Relaxed structures: CoIr on amorphous ZrO2

The learned potential PET-MAD made the oxide and the electrode by melting and quenching. DFT then relaxed the atoms toward forces of 0.1 eV/Å.

A periodic stack of oxide and electrode (Co48Ir48O84Zr42), relaxed in r2SCAN:
222
Lattice="10.5 0 0 0 10.5 0 0 0 25.4348" pbc="T T T"
Zr 9.867 0.168 0.246
Zr 2.142 2.592 0.198
Zr 2.199 7.981 0.255
Zr 7.839 2.996 0.415
Zr 9.781 5.909 0.543
O 0.58 9.112 0.533
O 3.206 4.244 0.627
O 6.153 10.157 0.897
O 3.777 1.542 1.121
O 1.096 6.511 1.198
O 0.824 3.84 1.335
O 3.682 6.623 1.341
O 3.363 9.255 1.297
O 1.07 1.209 1.417
O 8.609 4.586 1.493
O 6.424 2.118 1.646
O 5.848 4.727 1.634
O 6.285 7.519 1.563
O 8.931 1.652 1.783
O 8.761 9.629 1.871
O 9.068 7.019 2.062
Zr 2.305 5.142 2.283
Zr 7.203 0.293 2.527
Zr 2.813 0.469 2.48
Zr 7.324 6.024 2.638
Zr 4.487 7.959 2.703
Zr 0.037 2.574 2.867
Zr 5.612 3.231 3.178
O 3.592 3.861 3.221
Zr 9.515 8.439 3.474
O 5.809 9.437 3.657
O 4.2 1.396 3.794
O 1.676 1.691 3.836
O 0.89 4.344 3.774
O 7.216 4.359 3.845
O 3.291 9.41 3.775
O 3.053 6.786 3.93
O 5.63 6.747 3.958
O 6.755 1.588 4.108
O 0.603 9.618 4.166
O 8.122 7.13 4.315
O 9.592 1.701 4.494
O 8.23 9.69 4.465
O 0.386 7.09 4.565
Zr 3.119 2.933 5.09
Zr 2.003 8.304 5.076
O 5.117 4.137 5.232
Zr 6.703 8.238 5.229
Zr 4.508 10.46 5.31
Zr 0.625 0.744 5.602
O 9.23 4.649 5.592
Zr 0.514 5.335 5.593
Zr 4.316 6.062 5.613
Zr 7.932 1.002 5.678
O 2.625 4.817 5.727
O 4.452 8.309 5.835
Zr 7.302 4.565 5.939
O 2.46 10.215 5.98
O 1.349 2.555 6.169
O 6.382 10.137 6.224
O 4.219 1.716 6.316
O 6.355 6.397 6.338
O 7.367 2.668 6.596
O 9.527 0.447 6.783
Co 2.917 4.594 7.585
Co 2.248 6.938 7.612
Ir 1.721 9.312 7.721
Co 4.2 8.44 7.78
Co 6.486 9.283 7.939
Ir 10.423 7.448 8.056
Ir 3.974 2.335 8.23
Ir 1.377 2.698 8.223
Co 6.572 6.729 8.168
Co 7.619 3.051 8.385
Ir 0.7 5.141 8.621
Ir 10.277 0.573 8.678
Co 5.507 4.309 8.738
Ir 8.587 5.405 8.73
Ir 4.183 6.27 8.857
Ir 8.378 8.431 9.101
Co 2.354 0.621 9.154
Co 9.673 3.221 9.21
Ir 4.83 0.004 9.257
Ir 7.643 0.48 9.429
Co 5.906 2.191 9.527
Ir 3.085 4.157 9.942
Co 3.103 8.725 9.864
Ir 5.559 8.155 9.979
Ir 0.607 8.853 10.118
Co 2.074 6.528 10.209
Co 10.08 6.618 10.391
Ir 7.161 4.064 10.516
Ir 0.827 1.959 10.685
Ir 7.558 6.651 10.805
Co 9.624 0.127 10.936
Ir 3.805 1.833 10.886
Co 8.767 2.212 11.061
Ir 0.834 4.495 11.228
Ir 5.051 5.441 11.283
Ir 7.574 9.273 11.51
Ir 2.228 10.382 11.542
Co 4.671 9.729 11.645
Ir 6.376 1.229 11.669
Co 9.057 4.809 11.794
Ir 3.594 7.507 11.993
Ir 1.043 7.163 12.317
Co 2.781 5.086 12.531
Co 6.087 7.647 12.638
Co 2.141 2.649 12.69
Ir 9.911 9.099 12.735
Co 10.21 3.027 12.807
Co 9.023 6.802 12.849
Ir 4.574 3.393 12.924
Co 8.472 0.686 12.959
Co 0.441 0.856 12.978
Ir 7.597 3.19 12.95
Co 7 5.549 12.979
Ir 3.933 0.786 13.403
Co 6.254 9.987 13.457
Co 0.343 5.199 13.621
Co 4.688 5.92 13.681
Ir 1.934 9.261 13.799
Co 4.401 8.638 14.013
Co 7.998 8.459 14.145
Co 6.151 1.698 14.165
Co 6.13 4.16 14.641
Co 8.713 4.691 14.563
Ir 2.438 6.682 14.617
Ir 2.179 3.935 14.819
Ir 10.436 7.551 14.837
Ir 9.277 2.312 14.901
Co 10.275 10.182 14.909
Ir 1.831 1.277 14.992
Co 6.381 6.775 15.057
Co 7.831 0.375 15.157
Ir 4.297 2.478 15.517
Ir 6.261 9.191 15.78
Ir 3.877 10.248 15.903
Ir 4.152 5.154 16.035
Ir 0.364 5.182 16.16
Co 1.789 8.698 16.206
Ir 8.563 6.368 16.271
Ir 4.209 7.676 16.279
Ir 6.888 2.537 16.357
Co 0.604 2.677 16.549
Ir 8.816 8.977 16.541
Co 6.624 4.937 16.671
Co 8.837 3.913 17.021
Ir 0.734 0.142 17.184
Ir 8.986 1.198 17.19
Co 2.261 6.529 17.153
Co 2.276 4.14 17.418
Co 0.033 7.385 17.396
Co 5.329 1.154 17.47
Ir 2.854 1.59 17.479
Ir 6.524 7.283 17.509
Co 4.781 3.588 17.716
Co 5.075 9.286 17.849
Co 7.202 10.18 17.932
Co 9.415 9.746 18.722
Zr 2.596 9.159 18.756
O 2.652 7.118 18.936
O 10.412 6.445 19.003
O 6.301 0.89 19.081
O 8.395 3.966 19.095
O 4.698 4.657 19.331
O 2.998 0.637 19.364
O 1.843 4.339 19.357
O 7.014 6.642 19.431
O 4.682 9.213 19.648
Zr 8.273 1.823 19.792
Zr 1.805 2.291 19.835
O 10.267 2.485 19.842
Zr 6.605 4.704 19.893
Zr 10.209 4.667 19.946
Zr 3.271 5.773 20.293
O 8.658 8.894 20.267
O 1.335 9.269 20.431
Zr 10.379 7.781 20.541
Zr 6.376 8.258 20.477
Zr 4.85 0.644 20.72
O 3.736 2.463 20.744
O 6.681 2.748 20.778
O 9.318 6.036 21.315
O 4.643 7.176 21.309
O 1.573 6.642 21.409
O 6.562 10.082 21.42
O 8.952 1.063 21.674
O 0.544 4.019 21.705
O 1.546 1.524 21.814
O 6.558 5.122 21.89
O 3.608 9.866 21.912
O 3.152 4.684 22.023
O 7.407 7.823 22.431
O 10.265 8.771 22.418
Zr 8.455 9.699 22.428
Zr 1.537 10.028 22.42
O 5.104 1.567 22.666
Zr 3.307 2.71 22.674
O 8.567 3.601 22.653
Zr 10.204 2.424 22.883
Zr 6.533 3.191 22.857
Zr 1.493 5.439 23.002
Zr 8.168 5.906 23.054
Zr 4.153 8.084 23.07
O 0.26 0.494 23.795
O 2.375 8.844 23.846
O 1.566 3.397 23.859
O 4.701 3.75 23.934
O 10.19 5.6 23.992
O 5.305 9.494 24.072
O 3.088 1.299 24.221
O 2.939 6.474 24.161
O 5.483 7.009 24.371
O 6.797 1.854 24.465
O 7.084 4.555 24.52
O 8.299 9.802 24.482
Zr 5.062 0.845 24.874
O 9.522 2.339 24.877
O 8.28 6.963 24.927
Zr 6.811 8.437 25.217
Zr 4.881 5.277 25.303

A periodic stack of oxide and electrode (Co48Ir48O84Zr42), relaxed in r2SCAN:
222
Lattice="10.5 0 0 0 10.5 0 0 0 25.8409" pbc="T T T"
Zr 6.694 8.316 0.034
Zr 8.179 1.57 0.146
Zr 4.21 10.399 0.278
Zr 4.017 3.26 0.66
O 7.164 10.337 0.702
O 7.788 3.545 0.761
O 2.187 2.48 1.141
O 6.065 6.514 1.069
Zr 9.951 6.678 1.135
O 10.156 2.14 1.19
O 0.061 4.706 1.21
O 4.963 8.76 1.182
O 8.334 8.164 1.374
O 2.466 10.338 1.436
O 4.848 1.492 1.603
O 2.444 7.36 1.716
O 4.207 4.764 2.01
O 0.123 10.105 1.952
O 8.534 5.665 2.328
Zr 4.352 7.025 2.307
O 7.996 1.539 2.418
Zr 9.042 3.58 2.396
Zr 8.531 9.901 2.412
Zr 1.32 1.571 2.674
Zr 1.638 8.711 2.965
O 10.364 7.441 3.06
Zr 5.935 1.236 3.378
O 3.706 8.61 3.573
O 6.836 9.879 3.558
O 0.073 2.832 3.693
O 6.017 3.25 3.736
O 2.832 2.71 3.853
Zr 4.088 4.333 3.998
O 1.71 0.123 4.059
O 2.812 5.879 4.111
O 5.414 6.214 4.103
Zr 8.946 6.376 4.205
O 9.401 9.973 4.346
O 8.569 4.235 4.388
O 4.416 0.768 4.78
O 7.772 7.726 5.091
O 1.51 8.344 5.134
O 7.081 1.344 5.259
O 10.461 5.767 5.372
Zr 3.768 9.419 5.393
Zr 10.382 3.622 5.591
Zr 7.673 9.916 5.562
Zr 6.915 3.35 5.658
Zr 0.502 10.136 5.792
Zr 2.919 2.12 5.92
O 4.687 3.521 5.873
Zr 1.938 6.284 5.858
Zr 5.945 6.965 5.898
O 1.927 4.107 6.003
O 5.751 9.114 6.029
O 0.707 1.746 6.147
O 3.866 7.303 6.12
O 7.079 5.354 6.376
O 2.532 0.08 6.527
O 8.752 3.024 6.608
O 9.243 10.098 6.835
Ir 4.93 2.789 7.811
Co 3.672 6.838 7.931
Co 5.901 9.399 7.955
Co 0.363 1.705 8.115
Co 8.997 3.524 8.341
Co 2.107 10.427 8.343
Ir 7.619 5.724 8.362
Ir 1.484 7.743 8.631
Ir 10.206 9.754 8.601
Ir 10.205 5.749 8.698
Ir 2.171 5.024 8.832
Co 4.411 0.635 8.892
Ir 7.971 8.204 8.988
Ir 6.703 1.27 9.149
Ir 2.491 2.381 9.106
Ir 4.787 4.986 9.092
Co 5.669 7.264 9.11
Co 6.85 3.654 9.309
Ir 3.737 8.883 9.296
Co 0.381 3.577 9.646
Co 8.481 10.468 10.111
Co 4.794 2.595 10.163
Co 3.296 6.646 10.248
Co 8.691 2.329 10.326
Ir 6.176 9.395 10.273
Co 8.778 4.694 10.379
Ir 10.105 7.789 10.393
Co 1.403 9.446 10.358
Ir 0.417 1.195 10.574
Ir 6.637 5.695 10.818
Co 1.06 5.762 10.943
Ir 3.176 0.637 10.956
Co 3.204 4.233 11.036
Co 5.715 0.876 11.535
Co 7.773 7.878 11.515
Co 3.012 8.6 11.717
Ir 6.682 3.144 11.752
Ir 5.167 7.559 11.886
Ir 1.029 3.444 11.962
Ir 9.601 9.758 12.147
Co 8.07 1.192 12.266
Ir 9.359 6.157 12.288
Co 4.439 2.572 12.559
Co 0.718 7.77 12.645
Co 1.54 10.182 12.553
Ir 9.021 3.683 12.704
Ir 4.953 4.91 12.7
Ir 2.805 6.358 12.655
Ir 6.675 9.556 12.963
Co 2.346 1.739 13.066
Ir 10.332 1.53 13.247
Ir 4.12 10.314 13.246
Ir 6.898 6.362 13.429
Co 2.816 4.031 13.59
Co 0.769 5.265 13.679
Ir 6.293 1.387 14.021
Ir 8.742 8.104 13.995
Co 2.501 8.389 14.043
Co 6.812 3.952 14.135
Co 8.524 0.113 14.326
Co 0.313 9.489 14.359
Ir 5.021 8.042 14.483
Ir 8.977 5.375 14.845
Ir 3.907 2.101 14.899
Co 1.25 2.812 14.988
Co 2.285 0.213 15.058
Co 2.674 6.188 15.12
Ir 8.595 2.617 15.174
Ir 5.154 5.472 15.281
Ir 0.429 7.303 15.268
Co 6.897 9.445 15.539
Ir 10.438 0.839 15.759
Ir 7.225 7.042 15.937
Ir 4.701 10.396 15.912
Co 6.381 2.47 16.164
Ir 0.75 4.936 16.195
Ir 3.105 4.032 16.252
Ir 3.113 8.374 16.341
Co 9.313 9.038 16.264
Co 8.096 0.576 16.743
Co 7.459 4.536 16.655
Co 1.105 9.485 16.809
Co 10.409 2.95 17.016
Ir 1.931 1.599 17.139
Ir 9.327 6.379 17.32
Co 5.323 8.396 17.32
Ir 3.925 6.25 17.446
Co 1.415 6.953 17.439
Ir 4.389 1.953 17.486
Co 5.285 4.222 17.487
Co 8.348 2.622 17.701
Ir 7.633 8.785 17.899
Co 10.173 0.693 18.04
Co 3.39 10.184 17.973
Co 5.897 0.137 18.068
Ir 6.474 6.304 18.223
O 4.882 3.407 19.141
O 2.315 6.576 19.102
O 9.779 6.001 19.25
O 8.406 2.729 19.559
O 1.824 3.512 19.724
O 2.814 9.702 19.693
O 6.159 0.885 19.831
Zr 8.127 0.503 19.853
O 10.278 0.529 19.947
Zr 6.811 3.998 19.851
O 7.829 9.017 19.876
Zr 3.913 7.62 19.951
Zr 0.134 2.707 20.33
Zr 8.442 7.156 20.409
O 10.393 8.177 20.481
Zr 4.374 0.302 20.63
Zr 0.89 6.28 20.594
O 4.869 6.001 20.698
Zr 3.553 3.872 20.768
Zr 1.077 9.708 21.022
O 3.292 1.874 21.053
O 10.43 4.502 21.194
O 7.699 5.292 21.155
O 2.308 7.867 21.383
O 4.876 8.908 21.48
O 5.701 3.684 21.649
O 2.351 5.271 21.64
O 8.154 0.129 21.991
O 0.869 1.517 21.995
O 9.053 2.622 21.984
O 7.072 7.673 21.967
O 2.78 10.193 22.261
O 9.672 6.587 22.353
O 5.284 0.871 22.483
Zr 6.113 5.994 22.527
Zr 6.571 9.588 22.797
Zr 9.28 4.418 22.907
O 3.522 3.441 22.969
O 0.108 9.565 22.962
Zr 9.655 1.101 23.205
Zr 2.756 1.502 23.173
O 4.192 6.551 23.298
Zr 3.258 8.394 23.266
Zr 5.74 2.686 23.486
O 7.262 4.464 23.602
Zr 2.515 5.346 23.669
O 1.716 7.217 23.844
O 0.593 4.607 23.909
Zr 9.776 7.894 23.884
O 7.18 1.526 24.232
O 7.988 8.826 24.179
O 6.433 6.758 24.427
O 5.283 9.318 24.433
O 9.459 2.829 24.513
O 1.262 1.477 24.586
O 4.149 1.652 24.84
O 2.702 9.676 24.838
O 9.545 0.27 25.167
O 5.415 3.949 25.192
O 8.934 6.22 25.222
O 2.633 4.332 25.424
Zr 0.726 3.356 25.627
Zr 7.014 5.215 25.651
O 0.197 8.23 25.73
Zr 0.904 10.154 25.795

A periodic stack of oxide and electrode (Co48Ir48O84Zr42), relaxed in r2SCAN:
222
Lattice="10.5 0 0 0 10.5 0 0 0 25.9125" pbc="T T T"
O 3.509 3.082 0.086
O 8.591 4.122 0.105
Zr 1.105 5.525 0.08
Zr 6.104 6.187 0.14
Zr 3.265 8.401 0.232
O 0.108 0.794 0.304
Zr 7.442 2.359 0.266
Zr 1.623 2.178 0.608
O 5.576 1.608 0.774
O 4.359 6.707 0.842
O 8.041 0.539 0.965
O 6.191 4.218 1.086
O 6.337 8.899 1.339
O 1.967 7.022 1.397
O 1.368 4.052 1.487
O 10.143 6.038 1.539
O 7.62 6.532 1.49
O 3.178 1.153 1.772
Zr 4.552 3.309 1.81
O 9.055 8.901 1.796
Zr 5.15 10.484 2.038
Zr 8.572 4.788 2.106
Zr 9.68 0.485 2.223
O 8.303 2.64 2.248
O 3.615 9.04 2.401
O 0.805 1.805 2.646
Zr 0.231 7.644 2.673
O 3.484 4.741 2.863
O 0.765 9.653 2.866
Zr 3.551 6.788 2.968
Zr 7.31 8.049 2.988
O 5.323 2.06 3.184
O 5.659 6.804 3.196
Zr 2.307 0.386 3.511
O 6.569 9.965 3.53
Zr 1.416 3.822 3.601
O 9.877 4.061 3.679
O 7.257 4.602 3.865
O 1.597 6.787 3.955
O 9.148 7.397 3.983
O 2.791 2.401 4.072
O 9.117 0.856 4.16
Zr 8.169 2.784 4.376
O 4.029 0.147 4.752
Zr 5.943 5.897 5.033
O 3.947 6.604 5.019
Zr 4.615 2.281 5.099
O 6.898 7.963 5.133
O 6.641 1.647 5.383
O 1.415 0.323 5.455
O 1.79 4.42 5.518
Zr 6.723 10.107 5.543
O 5.032 4.176 5.656
Zr 10.081 0.699 6.123
O 9.212 2.547 6.109
Zr 2.119 6.398 6.072
Zr 8.741 7.423 6.193
O 8.669 9.676 6.258
O 7.557 5.752 6.409
O 0.096 6.756 6.421
O 2.374 8.468 6.448
O 3.29 1.913 6.684
Zr 3.135 10.264 6.769
O 5.314 9.978 6.983
Co 2.333 3.573 7.193
Co 4.376 4.895 7.272
Co 8.707 2.526 7.945
Co 6.441 6.228 7.895
Co 6.257 8.745 8.18
Co 8.377 10.142 8.206
Ir 4.375 2.589 8.341
Co 0.083 6.575 8.348
Ir 0.202 3.987 8.386
Ir 8.405 5.032 8.484
Co 4.374 6.921 8.533
Ir 2.259 8.019 8.523
Co 5.881 0.567 8.589
Ir 0.099 1.129 8.749
Ir 8.394 7.73 8.938
Ir 2.397 5.386 8.98
Co 0.006 9.051 8.981
Ir 6.724 2.919 9.202
Co 2.129 10.489 9.236
Ir 2.054 2.601 9.527
Ir 4.997 4.772 9.576
Ir 4.353 9.231 9.559
Co 8.582 1.141 10.07
Co 9.031 3.527 10.219
Ir 6.137 7.26 10.202
Ir 3.912 1.131 10.493
Co 9.36 5.996 10.508
Ir 7.288 9.576 10.515
Co 7.236 4.936 10.659
Co 3.497 7.187 10.729
Ir 1.002 7.401 10.66
Co 6.298 1.307 10.838
Ir 0.821 4.509 10.921
Co 0.385 10.208 10.888
Co 9.269 8.315 11.296
Ir 0.018 2.036 11.446
Co 3.183 4.934 11.472
Ir 2.646 9.501 11.569
Co 5.396 5.561 11.819
Co 5.16 9.871 11.828
Ir 4.929 3.161 11.901
Co 2.368 2.708 12
Co 8.085 2.361 12.123
Ir 8.941 0.011 12.427
Ir 7.621 6.785 12.359
Ir 10.32 6.473 12.787
Ir 4.968 7.658 12.788
Co 0.564 8.898 12.825
Ir 9.586 4.037 12.935
Co 1.323 0.729 13.086
Ir 3.779 1.065 13.122
Ir 2.437 7.063 13.084
Ir 6.455 0.971 13.238
Ir 6.972 4.352 13.195
Co 1.58 4.695 13.237
Co 6.949 9.079 13.185
Ir 4.186 5.066 13.878
Co 9.913 1.837 13.99
Ir 8.996 8.232 14.105
Ir 2.562 9.473 14.237
Co 4.95 9.661 14.309
Co 5.16 2.745 14.352
Co 2.791 2.999 14.366
Co 6.46 6.685 14.528
Co 8.683 5.705 14.586
Co 7.642 2.535 14.773
Co 8.174 0.045 14.854
Co 0.043 10.132 14.968
Ir 0.379 3.904 15.214
Co 4.269 7.427 15.182
Ir 0.89 7.784 15.228
Co 2.124 5.692 15.351
Co 3.658 0.914 15.555
Ir 1.297 1.577 15.692
Ir 6.374 4.454 15.722
Ir 6.081 0.847 15.914
Ir 6.638 8.764 15.92
Ir 9.297 1.691 16.362
Co 8.72 4.129 16.374
Ir 4.141 5.246 16.601
Ir 10.155 6.02 16.639
Ir 9.273 8.571 16.615
Co 4.723 2.813 16.695
Co 2.547 3.425 16.697
Ir 7.68 6.444 16.74
Ir 1.978 9.68 16.756
Co 7.144 2.662 17.127
Co 2.934 7.454 17.083
Ir 4.466 9.636 17.166
Co 7.971 10.496 17.308
Ir 5.377 7.233 17.512
Ir 1.777 5.374 17.793
Co 10.442 0.006 17.862
Ir 2.781 1.341 17.88
Ir 0.518 2.839 17.886
Co 0.764 7.849 17.88
Zr 5.573 1.275 18.849
O 7.343 0.232 19.011
O 6.949 2.904 18.981
O 5.236 6.503 19.484
O 0.551 7.547 19.661
O 4.261 2.665 19.818
O 10.109 3.353 19.789
Zr 4.203 4.725 19.8
O 2.274 5.165 19.786
O 10.264 10.497 19.797
Zr 4.772 8.575 19.913
Zr 0.248 5.575 20.089
O 6.999 8.344 20.068
O 8.627 5.446 20.284
O 4.888 0.041 20.381
Zr 7.99 3.455 20.559
Zr 8.323 9.903 20.561
O 2.195 0.396 20.745
O 2.976 8.156 20.837
Zr 1.081 9.161 20.94
Zr 0.434 1.755 21.004
O 6.111 4.729 21.022
Zr 7.071 6.608 21.047
O 8.636 1.54 21.284
O 2.154 2.8 21.413
Zr 3.795 1.456 21.547
O 9.587 8.53 21.477
O 5.941 2.177 21.763
O 3.718 5.149 21.996
O 0.918 5.89 22.013
O 5.282 7.705 21.977
O 7.145 9.98 22.213
O 0.327 0.35 22.52
O 0.017 3.363 22.507
O 7.787 3.713 22.7
O 8.111 6.677 22.717
Zr 3.06 7.066 22.659
Zr 5.514 4.001 22.93
O 1.33 8.392 22.895
Zr 7.349 1.373 23.033
Zr 1.937 4.074 23.028
O 4.473 0.253 23.174
Zr 9.892 7.411 23.207
O 3.76 2.865 23.296
Zr 5.669 9.059 23.538
Zr 9.331 3.935 24.053
O 3.925 8.062 24.172
O 5.805 5.325 24.306
O 2.352 5.807 24.297
O 6.117 2.526 24.399
O 8.725 2.002 24.506
O 9.45 8.945 24.513
Zr 0.68 10.286 24.456
O 10.085 5.87 24.584
O 6.843 10.494 24.623
O 2.253 1.064 24.809
Zr 4.332 1.416 24.948
O 0.92 3.616 24.911
O 6.697 7.866 24.889
O 1.492 8.842 25.523
Zr 7.895 9.235 25.887
O 4.414 10.037 25.894

A periodic stack of oxide and electrode (Co48Ir48O84Zr42), relaxed in r2SCAN:
222
Lattice="10.5 0 0 0 10.5 0 0 0 25.7505" pbc="T T T"
O 4.228 2.841 0.082
Zr 6.688 6.076 0.412
Zr 3.38 7.768 0.387
Zr 8.557 9.477 0.45
Zr 9.644 4.387 0.579
O 2.372 0.804 0.71
O 4.619 9.396 0.699
O 8.233 2.695 0.751
O 0.955 3.103 0.885
Zr 6.14 2.745 1.114
O 0.52 5.673 1.08
O 1.688 8.632 1.115
O 10.22 0.37 1.238
O 4.833 6.609 1.213
O 7.056 8.169 1.262
O 9.605 8.204 1.6
O 5.095 1.161 1.811
O 8.257 5.687 1.806
O 7.67 0.047 1.932
O 3.025 4.377 1.903
O 6.021 4.637 1.964
Zr 0.805 7.116 2.394
Zr 5.731 9.786 2.426
Zr 1.639 10.316 2.362
Zr 9.075 1.571 2.624
O 9.601 3.596 2.742
O 3.009 7.277 2.764
Zr 4.231 5.54 2.927
Zr 1.389 3.431 3.026
Zr 8.129 7.624 3.037
O 7.141 2.417 3.155
O 0.652 1.371 3.371
Zr 7.548 4.427 3.418
O 3.526 10.019 3.386
O 1.404 5.374 3.681
O 6.021 8.22 3.73
O 3.066 2.508 3.812
O 1.181 8.923 3.831
O 9.968 7.049 3.88
O 5.421 4.499 4.256
O 5.919 0.316 4.401
O 7.7 6.153 4.386
O 8.385 9.026 4.471
O 8.985 1.352 4.67
Zr 3.003 8.195 4.666
Zr 3.924 1.116 4.842
O 3.528 6.079 5.02
O 0.716 3.402 5.147
Zr 7.104 1.776 5.412
O 7.683 3.795 5.445
Zr 9.999 8.193 5.628
O 2.192 0.618 5.737
Zr 0.287 1.456 5.725
Zr 1.365 5.293 5.705
Zr 6.6 8.941 5.697
O 4.438 9.08 5.853
O 5.1 2.443 6.035
O 1.55 7.529 6.009
Zr 4.74 4.672 6.127
O 6.002 6.301 6.272
Zr 7.999 5.581 6.428
O 10.029 6.025 6.364
O 10.303 10.008 6.37
O 7.254 0.152 6.604
O 8.18 7.814 6.635
O 2.776 4.185 6.721
Co 4.014 9.111 7.674
Ir 2.62 0.581 7.821
Co 8.247 1.003 8.001
Co 4.747 2.1 8.032
Co 1.598 7.32 7.98
Ir 9.127 3.442 8.138
Co 5.914 6.656 8.057
Co 2.538 2.967 8.173
Co 0.234 9.86 8.189
Co 2.678 5.262 8.281
Co 9.975 5.908 8.306
Co 8.077 7.519 8.516
Ir 0.408 1.744 8.588
Ir 6.859 2.811 8.995
Co 7.499 5.184 9.021
Ir 6.066 8.983 8.98
Ir 3.878 7.15 9.063
Ir 5.023 4.561 9.167
Co 0.679 4.214 9.323
Co 4.298 0.173 9.553
Ir 10.415 7.931 9.64
Ir 2.294 9.145 9.552
Ir 8.516 9.658 9.668
Co 6.572 0.601 9.992
Co 2.367 1.558 10.095
Co 8.88 1.58 10.118
Co 1.836 6.376 10.21
Co 6.23 7.001 10.338
Co 4.744 2.284 10.404
Ir 2.827 3.979 10.402
Ir 8.976 3.987 10.732
Ir 8.636 6.492 10.687
Ir 0.288 10.478 10.798
Co 4.437 8.671 10.934
Co 0.388 2.488 11.053
Co 4.284 6.073 11.196
Co 6.77 9.057 11.445
Ir 6.492 4.844 11.538
Ir 7.021 2.315 11.646
Co 0.757 4.697 11.723
Co 0.271 6.991 11.91
Co 9.072 8.565 11.931
Ir 2.715 10.262 11.887
Co 8.45 0.266 12.021
Ir 5.243 0.391 12.19
Co 2.631 7.602 12.228
Co 2.433 2.683 12.366
Ir 4.793 3.134 12.745
Co 7.309 6.943 12.736
Co 9.212 2.508 12.794
Ir 2.908 5.053 12.82
Ir 0.82 1.154 13.095
Ir 9.172 5.172 13.052
Ir 5.154 8.123 13.166
Ir 0.686 9.1 13.152
Co 5.339 5.674 13.489
Ir 7.479 9.233 13.835
Co 7.193 1.192 13.866
Ir 7.016 3.69 13.944
Co 0.987 6.069 13.897
Co 3.324 1.036 13.956
Ir 0.65 3.597 14.091
Co 3.017 9.046 14.104
Ir 9.338 7.527 14.212
Co 9.419 0.307 14.291
Ir 3.198 3.403 14.751
Ir 3.432 6.678 14.765
Ir 5.214 10.105 14.872
Co 5.299 2.134 15.082
Ir 7.181 6.007 15.149
Ir 9.056 2.562 15.275
Ir 1.366 10.494 15.352
Co 5.172 4.596 15.622
Ir 9.72 5.331 15.616
Ir 1.13 7.821 15.56
Co 5.479 7.727 15.813
Co 9.737 9.3 16.002
Ir 7.582 0.357 16.23
Ir 1.728 5.06 16.184
Co 1.555 2.383 16.262
Ir 7.663 8.159 16.478
Ir 3.369 8.721 16.54
Ir 3.562 0.864 16.556
Ir 7.273 3.706 16.644
Ir 10.127 1.012 17.104
Ir 3.663 3.395 17.242
Ir 4.008 6.106 17.203
Co 9.957 7.342 17.29
Co 5.495 9.774 17.345
Ir 10.15 3.558 17.417
Co 8.18 5.749 17.427
Ir 5.811 1.822 17.457
Co 1.004 9.506 17.682
Co 1.821 7.182 17.757
Co 8.132 1.921 18.312
Ir 9.001 9.427 18.27
O 0.629 4.531 19.007
O 4.566 9.546 19.067
O 3.301 2.851 19.284
O 7.983 5.675 19.281
O 4.402 5.878 19.336
O 1.632 10.17 19.373
Zr 2.599 4.747 19.466
Zr 3.531 0.851 19.584
O 2.065 6.926 19.583
O 8.289 0.339 19.69
O 8.092 3.013 19.915
O 6.033 7.73 19.92
Zr 10.417 0.804 19.971
Zr 9.479 4.558 20.095
Zr 6.463 9.703 20.071
Zr 3.92 7.781 20.233
Zr 0.442 8.089 20.189
Zr 6.319 5.816 20.33
O 5.501 1.031 20.508
O 0.343 2.494 20.907
O 9.962 6.581 20.968
Zr 6.785 2.393 21.238
O 5.615 4.085 21.181
O 2.723 0.845 21.397
O 10.255 9.765 21.356
O 2.187 4.723 21.496
O 4.609 9.187 21.6
O 2.152 8.096 21.733
O 4.536 6.551 21.946
O 7.186 9.072 21.913
O 9.475 4.256 22.112
O 7.318 5.978 22.159
O 8.075 1.182 22.443
Zr 0.877 3.588 22.588
Zr 2.788 9.87 22.706
Zr 8.829 9.728 22.903
O 6.833 3.22 23.105
Zr 9.269 6.145 23.085
Zr 2.707 6.334 23.13
Zr 5.73 4.949 23.272
Zr 5.678 8.633 23.377
O 0.783 5.502 23.487
O 9.62 8.037 23.571
O 3.784 4.673 23.727
O 4.508 10.418 23.82
O 1.427 0.031 23.982
O 3.506 8.121 24.039
O 1.904 2.739 24.174
Zr 7.981 2.12 24.312
O 5.934 6.822 24.362
O 9.882 2.985 24.508
O 7.298 9.27 24.469
O 9.264 0.378 24.658
O 8.625 5.583 24.949
O 6.275 4.345 25.234
Zr 0.654 1.341 25.258
O 6.344 1.409 25.265
O 2.605 6.119 25.291
Zr 4.271 0.794 25.62
Zr 2.701 4.072 25.583
